Relaxed crystal structures

CsAg2PS4 (I222), relaxed in r2SCAN+rVV10:
{"group": "I222", "cell": {"a": 6.435, "b": 7.387, "c": 8.465}, "sites": [["Cs", "2a", 0, 0, 0], ["Ag", "4j", 0, 0.5, 0.1791], ["P", "2c", 0, 0, 0.5], ["S", "8k", 0.1789, 0.168, 0.3619]]}

CsZn4P3 (P4/mmm), relaxed in r2SCAN+rVV10:
{"group": "P4/mmm", "cell": {"a": 4.037, "c": 10.302}, "sites": [["Cs", "1a", 0, 0, 0], ["Zn", "4i", 0, 0.5, 0.3477], ["P", "1b", 0, 0, 0.5], ["P", "2h", 0.5, 0.5, 0.2236]]}

CsZn4P3 (R-3m), relaxed in r2SCAN+rVV10:
{"group": "R-3m", "cell": {"a": 4.018, "c": 36.154}, "sites": [["Cs", "3b", 0, 0, 0.5], ["Zn", "6c", 0, 0, 0.0808], ["Zn", "6c", 0, 0, 0.3055], ["P", "3a", 0, 0, 0], ["P", "6c", 0, 0, 0.2408]]}

CsZnP (P4/nmm), relaxed in r2SCAN+rVV10:
{"group": "P4/nmm", "origin": 2, "cell": {"a": 4.221, "c": 8.684}, "sites": [["Cs", "2c", 0.25, 0.25, 0.6528], ["Zn", "2a", 0.75, 0.25, 0], ["P", "2c", 0.25, 0.25, 0.1558]]}

CsMgP (P4/nmm), relaxed in r2SCAN+rVV10:
{"group": "P4/nmm", "origin": 2, "cell": {"a": 4.492, "c": 8.431}, "sites": [["Cs", "2c", 0.25, 0.25, 0.6412], ["Mg", "2a", 0.75, 0.25, 0], ["P", "2c", 0.25, 0.25, 0.1624]]}

CsZn2PS (I4mm), relaxed in r2SCAN+rVV10:
{"group": "I4mm", "cell": {"a": 4.041, "c": 14.396}, "sites": [["Cs", "2a", 0, 0, 0], ["Zn", "4b", 0, 0.5, 0.2458], ["P", "2a", 0, 0, 0.6581], ["S", "2a", 0, 0, 0.3492]]}
